Relaxed structures: P4132 Nb3Al2C(110) on P63/mmc Ru(0001)

1 cell of Nb3Al2C(110) on 11 of Ru(0001), with [001] along [5-4-10]; the film is strained by +2.2% and −4.2% in the plane and +0.6% along its normal. The learned potential PET-MAD placed the film on the substrate, for up to three pairs of terminations. DFT then relaxed up to 6 Å on each side of the interface, with the rest of the substrate held and the rest of the film rigid, and the same atoms of each slab alone.

The interface (24 Al, 12 C, 36 Nb and 66 Ru atoms), relaxed in r2SCAN+rVV10:
138
Lattice="-1.3496 7.0126 0 -9.4471 -2.3375 0 0 0 40.32" pbc="T T F"
Ru -9.446 -0.78 6.908
Ru -6.747 -0.78 6.908
Ru -4.048 -0.78 6.908
Ru -8.097 1.557 6.908
Ru -5.398 1.557 6.908
Ru -2.698 1.557 6.908
Ru -9.446 3.895 6.908
Ru -6.747 3.895 6.908
Ru -4.048 3.895 6.908
Ru -1.349 3.895 6.908
Ru -2.698 6.232 6.908
Ru -8.097 -1.558 8.96
Ru -9.447 0.78 8.96
Ru -6.748 0.779 8.96
Ru -4.049 0.78 8.96
Ru -1.349 0.779 8.96
Ru -8.097 3.117 8.96
Ru -5.398 3.117 8.96
Ru -2.699 3.117 8.96
Ru -6.748 5.455 8.96
Ru -4.049 5.455 8.96
Ru -1.349 5.455 8.96
Ru -9.448 -0.78 11.111
Ru -6.749 -0.78 11.111
Ru -4.049 -0.78 11.111
Ru -8.098 1.557 11.111
Ru -5.399 1.557 11.111
Ru -2.7 1.557 11.111
Ru -9.448 3.895 11.111
Ru -6.749 3.895 11.111
Ru -4.049 3.895 11.111
Ru -1.35 3.895 11.111
Ru -2.7 6.232 11.111
Ru -8.082 -1.569 13.249
Ru -9.437 0.773 13.241
Ru -1.359 0.782 13.232
Ru -2.7 3.1 13.245
Ru -4.062 5.472 13.232
Ru -1.341 5.463 13.236
Ru -6.751 0.767 13.256
Ru -4.055 0.776 13.254
Ru -8.107 3.112 13.252
Ru -5.416 3.103 13.252
Ru -6.751 5.466 13.284
Ru -9.441 -0.843 15.335
Ru -4.054 3.932 15.29
Ru -1.35 3.938 15.293
Ru -2.672 6.218 15.308
Ru -6.744 -0.811 15.439
Ru -4.098 -0.747 15.428
Ru -5.39 1.51 15.38
Ru -2.706 1.508 15.397
Ru -8.078 1.568 15.357
Ru -9.484 3.899 15.427
Ru -6.787 3.938 15.36
Ru -9.506 0.723 17.279
Ru -5.353 3.177 17.299
Ru -2.683 3.179 17.315
Ru -8.102 3.131 17.449
Ru -4.013 5.557 17.426
Ru -1.211 0.665 17.485
Ru -6.747 0.757 17.499
Ru -8.084 -1.549 17.589
Ru -4.071 0.889 17.635
Ru -1.276 5.322 18.129
Ru -6.637 5.338 18.191
Al -8.72 1.442 19.37
Nb -1.852 2.187 19.449
Al -6.47 2.677 19.372
Nb -4.015 4.112 19.414
Al -3.523 -0.195 19.951
Nb -8.841 4.181 20.04
Nb -6.328 -0.094 20.072
Al -2.283 6.551 20.074
Al -8.993 -0.572 20.988
C -2.887 3.183 20.999
Al -6.211 4.681 20.983
Nb -1.021 4.314 21.42
Nb -4.771 2.1 21.469
Nb -7.617 2.035 21.795
C -6.133 0.525 22.214
C -9.107 3.561 22.174
Nb -2.118 1.539 22.256
Nb -3.645 4.844 22.251
Nb -6.939 -1.469 22.686
Nb -4.321 -0.263 23.075
Nb -1.461 6.661 23.068
C -2.218 -0.312 23.467
Al -9.191 0.209 23.494
Al -6.038 3.858 23.497
Al -3.989 2.503 24.219
Al -1.79 3.903 24.216
Nb -6.583 1.036 24.348
Nb -8.647 3.037 24.337
Nb -1.649 1.078 25.154
Nb -4.131 5.333 25.154
Al -8.21 -1.383 25.302
Al -7.013 5.452 25.299
Al -4.329 0.607 26.005
C -7.615 2.033 26.02
Al -1.455 5.801 26.005
Nb -9.493 0.968 26.423
Nb -5.739 3.102 26.427
Nb -2.893 3.203 26.786
Nb -6.859 0.382 27.273
C -1.392 1.728 27.259
Nb -8.367 3.685 27.276
C -4.388 4.684 27.262
Nb -2.216 -0.3 27.717
Nb -9.05 -1.426 28.126
Nb -6.183 5.493 28.135
C -6.943 -1.472 28.529
Al -4.47 1.373 28.514
Al -1.311 5.033 28.514
Al -8.709 1.351 29.251
Al -6.515 2.72 29.251
Nb -1.891 2.217 29.361
Nb -3.89 4.19 29.363
Nb -6.37 -0.09 30.176
Nb -8.852 4.161 30.175
Al -3.491 -0.222 30.309
Al -2.284 6.631 30.306
Al -9.049 -0.564 31.008
Al -6.178 4.636 31.012
C -2.891 3.204 31.121
Nb -4.763 2.131 31.429
Nb -1.019 4.274 31.43
Nb -7.614 2.03 31.889
C -6.073 0.583 32.346
Nb -2.139 1.502 32.275
C -9.154 3.483 32.346
Nb -3.643 4.905 32.273
Nb -6.937 -1.47 32.66
Nb -4.322 -0.318 33.005
Nb -1.459 6.731 33.002
C -2.212 -0.305 33.413
Al -9.308 0.188 33.446
Al -5.922 3.886 33.445

The strained slab of P4132 Nb3Al2C(110) alone (24 Al, 12 C and 36 Nb atoms), relaxed in r2SCAN+rVV10:
72
Lattice="-1.3496 7.0126 0 -9.4471 -2.3375 0 0 0 28" pbc="T T F"
Al -8.767 1.457 6.868
Al -6.457 2.637 6.867
Nb -2.028 2.149 7.122
Nb -3.751 4.279 7.122
Al -3.482 -0.17 7.927
Nb -6.289 -0.078 7.861
Nb -8.935 4.171 7.862
Al -2.295 6.599 7.927
Al -9.023 -0.532 8.53
Al -6.202 4.624 8.53
C -2.89 3.215 8.658
Nb -4.785 2.111 9.037
Nb -0.994 4.317 9.037
Nb -7.613 2.048 9.421
C -6.14 0.546 9.882
Nb -2.124 1.575 9.898
C -9.088 3.544 9.883
Nb -3.654 4.855 9.898
Nb -6.938 -1.462 10.343
Nb -4.316 -0.248 10.748
Nb -1.463 6.678 10.749
C -2.215 -0.291 11.144
Al -9.186 0.212 11.122
Al -6.039 3.879 11.121
Al -3.995 2.518 11.871
Al -1.784 3.912 11.87
Nb -6.587 1.049 11.988
Nb -8.638 3.042 11.989
Nb -1.648 1.089 12.812
Nb -4.13 5.344 12.812
Al -8.209 -1.372 12.96
Al -7.012 5.463 12.957
Al -4.328 0.618 13.663
C -7.613 2.044 13.678
Al -1.454 5.812 13.663
Nb -9.492 0.979 14.081
Nb -5.737 3.113 14.085
Nb -2.892 3.215 14.444
Nb -6.858 0.393 14.931
C -1.391 1.739 14.917
Nb -8.366 3.696 14.934
C -4.387 4.694 14.92
Nb -2.215 -0.289 15.375
Nb -9.049 -1.415 15.784
Nb -6.182 5.504 15.793
C -6.942 -1.461 16.187
Al -4.469 1.384 16.172
Al -1.309 5.044 16.172
Al -8.708 1.362 16.909
Al -6.514 2.731 16.909
Nb -1.89 2.228 17.019
Nb -3.889 4.201 17.021
Nb -6.369 -0.079 17.834
Nb -8.851 4.172 17.833
Al -3.49 -0.211 17.967
Al -2.283 6.642 17.964
Al -9.047 -0.553 18.666
Al -6.177 4.647 18.67
C -2.89 3.215 18.779
Nb -4.761 2.142 19.087
Nb -1.018 4.285 19.088
Nb -7.612 2.041 19.547
Nb -2.138 1.513 19.933
Nb -3.642 4.916 19.931
C -6.072 0.594 20.004
C -9.153 3.494 20.004
Nb -6.936 -1.459 20.318
Nb -4.321 -0.307 20.663
Nb -1.458 6.742 20.66
C -2.211 -0.294 21.071
Al -9.306 0.199 21.104
Al -5.921 3.897 21.103

The interface (24 Al, 12 C, 36 Nb and 66 Ru atoms), relaxed in r2SCAN+rVV10:
138
Lattice="-1.3496 7.0126 0 -9.4471 -2.3375 0 0 0 40.32" pbc="T T F"
Ru -9.446 -0.78 7.019
Ru -6.747 -0.78 7.019
Ru -4.048 -0.78 7.019
Ru -8.097 1.557 7.019
Ru -5.398 1.557 7.019
Ru -2.698 1.557 7.019
Ru -9.446 3.895 7.019
Ru -6.747 3.895 7.019
Ru -4.048 3.895 7.019
Ru -1.349 3.895 7.019
Ru -2.698 6.232 7.019
Ru -8.097 -1.558 9.072
Ru -9.447 0.78 9.072
Ru -6.748 0.779 9.072
Ru -4.049 0.78 9.072
Ru -1.349 0.779 9.072
Ru -8.097 3.117 9.072
Ru -5.398 3.117 9.072
Ru -2.699 3.117 9.072
Ru -6.748 5.455 9.072
Ru -4.049 5.455 9.072
Ru -1.349 5.455 9.072
Ru -9.448 -0.78 11.223
Ru -6.749 -0.78 11.223
Ru -4.049 -0.78 11.223
Ru -8.098 1.557 11.223
Ru -5.399 1.557 11.223
Ru -2.7 1.557 11.223
Ru -9.448 3.895 11.223
Ru -6.749 3.895 11.223
Ru -4.049 3.895 11.223
Ru -1.35 3.895 11.223
Ru -2.7 6.232 11.223
Ru -1.347 0.779 13.348
Ru -8.096 3.116 13.347
Ru -4.05 5.451 13.347
Ru -8.089 -1.554 13.357
Ru -9.449 0.772 13.354
Ru -6.751 0.772 13.371
Ru -4.061 0.768 13.362
Ru -5.4 3.109 13.351
Ru -2.717 3.113 13.367
Ru -6.75 5.449 13.375
Ru -1.353 5.46 13.366
Ru -9.441 -0.805 15.446
Ru -6.722 -0.813 15.483
Ru -4.043 -0.828 15.472
Ru -2.686 1.532 15.479
Ru -8.103 1.567 15.475
Ru -5.408 1.58 15.498
Ru -9.435 3.904 15.471
Ru -6.757 3.912 15.501
Ru -4.106 3.924 15.495
Ru -1.351 3.904 15.461
Ru -2.743 6.216 15.486
Ru -9.408 0.705 17.51
Ru -6.757 0.736 17.518
Ru -4.133 0.671 17.524
Ru -2.751 3.152 17.478
Ru -1.35 5.563 17.549
Ru -8.092 -1.56 17.598
Ru -1.252 0.725 17.582
Ru -8.143 3.125 17.555
Ru -5.428 3.148 17.619
Ru -4.033 5.466 17.835
Ru -6.803 5.386 17.997
Nb -2.725 1.488 19.441
Al -5.453 1.462 19.536
Al -8 1.617 19.539
Nb -1.315 4.058 19.455
Al -9.338 -0.665 19.829
Al -4.089 3.822 19.875
C -7.308 5.149 19.922
Nb -9.186 4.074 20.26
Nb -4.123 -0.861 20.419
Nb -2.624 6.274 20.721
Nb -6.6 3.477 21.227
Nb -6.78 -0.303 21.273
C -2.751 0.697 21.401
C -1.122 4.908 21.402
Nb -1.976 2.785 21.855
Nb -4.593 1.526 22.177
Nb -8.798 1.678 22.186
Al -9.171 -1.229 22.496
C -6.691 1.603 22.543
Al -4.222 4.428 22.505
Al -8.473 4.407 23.247
Al -6.266 5.793 23.263
Nb -2.297 0.25 23.438
Nb -1.646 5.28 23.453
Nb -7.249 0.211 24.215
Nb -6.146 2.975 24.222
Al -0.683 2.671 24.396
Al -3.261 2.862 24.399
Al -4.586 0.69 25.09
Al -8.809 2.51 25.09
C -2.648 6.273 25.104
Nb -8.87 -2.009 25.512
Nb -4.526 5.208 25.507
Nb -7.374 5.106 25.87
C -7.519 -0.427 26.347
C -5.872 3.63 26.344
Nb -2.051 0.912 26.361
Nb -1.893 4.622 26.358
Nb -6.697 1.603 26.802
Nb -9.314 0.383 27.22
Nb -4.083 2.814 27.211
Al -4.446 -0.074 27.61
C -1.976 2.769 27.617
Al -8.948 3.272 27.613
Al -0.196 -0.046 28.331
Al -3.748 5.584 28.331
Nb -7.043 -0.897 28.464
Nb -6.348 4.095 28.46
Nb -2.558 1.4 29.285
Nb -1.383 4.138 29.284
Al -5.416 1.525 29.403
Al -7.971 1.675 29.408
C -7.369 5.104 30.09
Al -9.295 -0.499 30.163
Al -4.098 3.698 30.158
Nb -4.154 -0.826 30.491
Nb -9.236 4.022 30.489
Nb -2.647 6.268 30.822
C -2.768 0.708 31.368
C -1.167 4.826 31.37
Nb -6.786 -0.414 31.483
Nb -6.608 3.609 31.482
Nb -1.972 2.768 31.825
Nb -4.598 1.53 32.114
Nb -8.791 1.671 32.129
C -6.694 1.598 32.179
Al -9.235 -1.188 32.774
Al -4.153 4.379 32.77
Al -4.892 -1.146 33.328
Nb -2.38 0.078 33.32
Al -8.498 4.346 33.33
Nb -1.569 5.45 33.323

The strained slab of P4132 Nb3Al2C(110) alone (24 Al, 12 C and 36 Nb atoms), relaxed in r2SCAN+rVV10:
72
Lattice="-1.3496 7.0126 0 -9.4471 -2.3375 0 0 0 28" pbc="T T F"
Al -5.383 1.433 7.017
Nb -2.597 1.472 7.017
Al -8.036 1.72 7.017
Nb -1.375 4.019 7.017
Al -9.327 -0.605 7.552
Al -4.092 3.758 7.551
C -7.384 5.083 8.046
Nb -4.15 -0.832 8.229
Nb -9.269 3.984 8.23
Nb -2.661 6.252 8.404
Nb -6.841 -0.203 8.894
Nb -6.579 3.355 8.894
C -2.766 0.758 8.964
C -1.206 4.731 8.964
Nb -1.986 2.745 9.481
Nb -4.616 1.475 9.842
Nb -8.803 1.678 9.843
Al -9.176 -1.249 10.178
C -6.71 1.576 10.237
Al -4.244 4.402 10.177
Al -8.49 4.39 10.947
Al -6.28 5.776 10.947
Nb -2.342 0.217 11.053
Nb -1.629 5.273 11.052
Nb -7.263 0.19 11.878
Nb -6.157 2.963 11.878
Al -0.705 2.654 12.048
Al -3.266 2.837 12.046
Al -4.598 0.668 12.74
Al -8.822 2.487 12.74
C -2.66 6.25 12.755
Nb -8.882 -2.031 13.162
Nb -4.539 5.186 13.158
Nb -7.386 5.083 13.521
C -7.532 -0.45 13.997
Nb -2.064 0.889 14.011
C -5.885 3.607 13.994
Nb -1.905 4.599 14.008
Nb -6.709 1.58 14.452
Nb -9.327 0.36 14.87
Nb -4.096 2.791 14.861
Al -4.458 -0.097 15.26
C -1.988 2.746 15.267
Al -8.96 3.249 15.263
Al -3.761 5.561 15.981
Al -1.558 6.943 15.982
Nb -7.056 -0.919 16.114
Nb -6.361 4.072 16.11
Nb -2.57 1.377 16.935
Nb -1.395 4.115 16.934
Al -5.428 1.502 17.053
Al -7.983 1.652 17.059
C -7.382 5.082 17.74
Al -9.307 -0.522 17.813
Al -4.111 3.675 17.809
Nb -4.166 -0.849 18.142
Nb -9.248 3.999 18.139
Nb -2.659 6.245 18.472
C -2.781 0.685 19.019
C -1.179 4.803 19.021
Nb -6.799 -0.437 19.133
Nb -6.62 3.587 19.133
Nb -1.985 2.745 19.475
Nb -4.611 1.507 19.764
Nb -8.803 1.648 19.779
C -6.706 1.575 19.83
Al -9.248 -1.21 20.425
Al -4.165 4.356 20.421
Al -4.904 -1.169 20.978
Nb -2.393 0.055 20.971
Al -8.51 4.323 20.981
Nb -1.581 5.427 20.974

The interface (24 Al, 12 C, 36 Nb and 66 Ru atoms), relaxed in r2SCAN+rVV10:
138
Lattice="-1.3496 7.0126 0 -9.4471 -2.3375 0 0 0 40.32" pbc="T T F"
Ru -9.446 -0.78 6.921
Ru -6.747 -0.78 6.921
Ru -4.048 -0.78 6.921
Ru -8.097 1.557 6.921
Ru -5.398 1.557 6.921
Ru -2.698 1.557 6.921
Ru -9.446 3.895 6.921
Ru -6.747 3.895 6.921
Ru -4.048 3.895 6.921
Ru -1.349 3.895 6.921
Ru -2.698 6.232 6.921
Ru -8.097 -1.558 8.973
Ru -9.447 0.78 8.973
Ru -6.748 0.779 8.973
Ru -4.049 0.78 8.973
Ru -1.349 0.779 8.973
Ru -8.097 3.117 8.973
Ru -5.398 3.117 8.973
Ru -2.699 3.117 8.973
Ru -6.748 5.455 8.973
Ru -4.049 5.455 8.973
Ru -1.349 5.455 8.973
Ru -9.448 -0.78 11.125
Ru -6.749 -0.78 11.125
Ru -4.049 -0.78 11.125
Ru -8.098 1.557 11.125
Ru -5.399 1.557 11.125
Ru -2.7 1.557 11.125
Ru -9.448 3.895 11.125
Ru -6.749 3.895 11.125
Ru -4.049 3.895 11.125
Ru -1.35 3.895 11.125
Ru -2.7 6.232 11.125
Ru -8.099 -1.545 13.263
Ru -9.442 0.782 13.254
Ru -6.758 0.794 13.269
Ru -4.055 0.789 13.268
Ru -1.357 0.793 13.251
Ru -8.088 3.102 13.268
Ru -5.399 3.116 13.288
Ru -2.694 3.113 13.266
Ru -6.75 5.45 13.261
Ru -1.344 5.441 13.255
Ru -4.056 5.456 13.257
Ru -4.053 -0.751 15.345
Ru -9.436 3.915 15.319
Ru -2.691 6.239 15.335
Ru -9.442 -0.74 15.355
Ru -6.749 -0.746 15.377
Ru -5.418 1.549 15.426
Ru -2.732 1.563 15.434
Ru -6.757 3.904 15.419
Ru -4.019 3.906 15.379
Ru -1.347 3.865 15.408
Ru -8.112 1.566 15.475
Ru -1.287 0.769 17.39
Ru -1.374 5.433 17.407
Ru -6.711 5.461 17.437
Ru -4.061 5.478 17.396
Ru -8.143 -1.465 17.471
Ru -6.771 0.773 17.541
Ru -4.12 0.776 17.546
Ru -8.187 3.172 17.538
Ru -5.322 3.159 17.458
Ru -2.704 3.17 17.525
Ru -9.469 0.774 17.572
C -9.749 4.111 18.834
Al -2.479 1.128 19.372
Al -6.705 2.676 19.38
Nb -7.971 5.302 19.729
Nb -2.501 5.548 19.704
Nb -5.239 5.388 19.852
Nb -9.306 -1.124 20.209
Nb -9.258 2.532 20.264
C -5.4 -0.113 20.405
C -3.674 3.95 20.413
Nb -4.569 1.927 20.798
Nb -7.186 0.663 21.303
Nb -1.923 3.131 21.299
C -9.281 0.674 21.505
Al -2.299 0.218 21.706
Al -6.833 3.575 21.716
Al -8.886 4.939 22.364
Al -1.586 5.863 22.359
Nb -4.895 -0.61 22.523
Nb -4.231 4.4 22.529
Nb -0.388 1.686 23.297
Nb -8.745 2.081 23.294
Al -3.291 1.815 23.463
Al -5.832 1.976 23.466
Al -7.17 -0.183 24.161
Al -1.952 3.969 24.158
C -5.239 5.401 24.189
Nb -7.115 4.331 24.575
Nb -3.361 6.464 24.58
Nb -9.963 4.228 24.938
Nb -4.64 0.034 25.429
C -0.661 1.033 25.415
C -8.461 2.752 25.412
Nb -4.481 3.744 25.426
Nb -9.285 0.725 25.87
Nb -2.456 1.843 26.288
Nb -6.672 1.936 26.279
Al -7.034 -0.952 26.678
C -4.564 1.891 26.685
Al -2.09 4.732 26.681
Al -6.337 4.706 27.399
Al -4.135 6.088 27.399
Nb -0.181 0.546 27.533
Nb -8.94 3.236 27.531
Nb -5.125 0.509 28.337
Nb -3.992 3.273 28.337
Al -8.007 0.629 28.483
Al -1.111 3.153 28.485
Al -2.439 0.971 29.199
Al -6.682 2.812 29.197
C -9.959 4.227 29.226
Nb -8.089 5.289 29.6
Nb -2.382 5.505 29.597
Nb -5.236 5.393 29.945
C -5.37 -0.142 30.425
C -3.749 3.922 30.424
Nb -9.358 -1.092 30.471
Nb -9.209 2.533 30.465
Nb -4.559 1.89 30.869
Nb -7.158 0.676 31.31
Nb -1.964 3.103 31.303
Al -2.335 0.178 31.742
Al -6.786 3.596 31.74
C -9.286 0.722 31.774
Nb -4.993 -0.668 32.439
Nb -4.13 4.439 32.441
Al -8.858 4.912 32.484
Al -1.608 5.87 32.481
Nb -9.743 -0.675 33.253
Nb -8.813 2.105 33.26
Al -5.858 1.908 33.462
Al -3.25 1.877 33.465

The strained slab of P4132 Nb3Al2C(110) alone (24 Al, 12 C and 36 Nb atoms), relaxed in r2SCAN+rVV10:
72
Lattice="-1.3496 7.0126 0 -9.4471 -2.3375 0 0 0 28" pbc="T T F"
Al -2.389 0.981 6.859
Al -6.694 2.869 6.858
C -9.94 4.263 6.973
Nb -8.022 5.276 7.395
Nb -2.411 5.587 7.396
Nb -5.216 5.433 7.599
C -5.405 -0.084 7.926
C -3.679 3.935 7.927
Nb -9.342 -1.141 8.053
Nb -9.188 2.653 8.053
Nb -4.542 1.924 8.419
Nb -7.164 0.677 8.895
Nb -1.92 3.173 8.894
C -9.265 0.756 9.221
Al -2.301 0.242 9.322
Al -6.782 3.608 9.321
Al -8.838 4.956 10.047
Al -1.596 5.907 10.047
Nb -4.905 -0.605 10.138
Nb -4.178 4.455 10.138
Nb -0.371 1.72 10.963
Nb -8.712 2.13 10.962
Al -3.271 1.846 11.1
Al -5.811 2.004 11.098
Al -7.148 -0.146 11.816
Al -1.934 3.996 11.817
C -5.216 5.431 11.811
Nb -7.094 4.365 12.23
Nb -3.34 6.498 12.234
Nb -9.942 4.263 12.593
Nb -4.619 0.069 13.083
C -0.64 1.067 13.069
C -8.44 2.787 13.066
Nb -4.461 3.779 13.08
Nb -9.265 0.759 13.524
Nb -2.435 1.877 13.942
Nb -6.651 1.97 13.933
Al -7.013 -0.917 14.332
C -4.544 1.925 14.339
Al -2.069 4.766 14.335
Al -6.316 4.741 15.053
Al -4.114 6.123 15.054
Nb -0.16 0.581 15.187
Nb -8.919 3.271 15.185
Nb -5.104 0.544 15.991
Nb -3.972 3.308 15.992
Al -7.986 0.664 16.137
Al -1.09 3.188 16.139
Al -2.419 1.006 16.853
Al -6.662 2.846 16.851
C -9.938 4.262 16.881
Nb -8.069 5.324 17.255
Nb -2.362 5.539 17.251
Nb -5.215 5.428 17.599
Nb -9.338 -1.057 18.125
C -5.349 -0.108 18.079
Nb -9.188 2.568 18.119
C -3.728 3.957 18.078
Nb -4.538 1.924 18.524
Nb -7.138 0.71 18.964
Nb -1.943 3.137 18.958
Al -2.314 0.213 19.397
C -9.265 0.756 19.429
Al -6.766 3.631 19.394
Nb -4.972 -0.634 20.093
Nb -4.109 4.473 20.095
Al -8.837 4.946 20.138
Al -1.587 5.904 20.136
Nb -9.722 -0.64 20.907
Nb -8.792 2.14 20.914
Al -5.837 1.942 21.116
Al -3.229 1.912 21.119
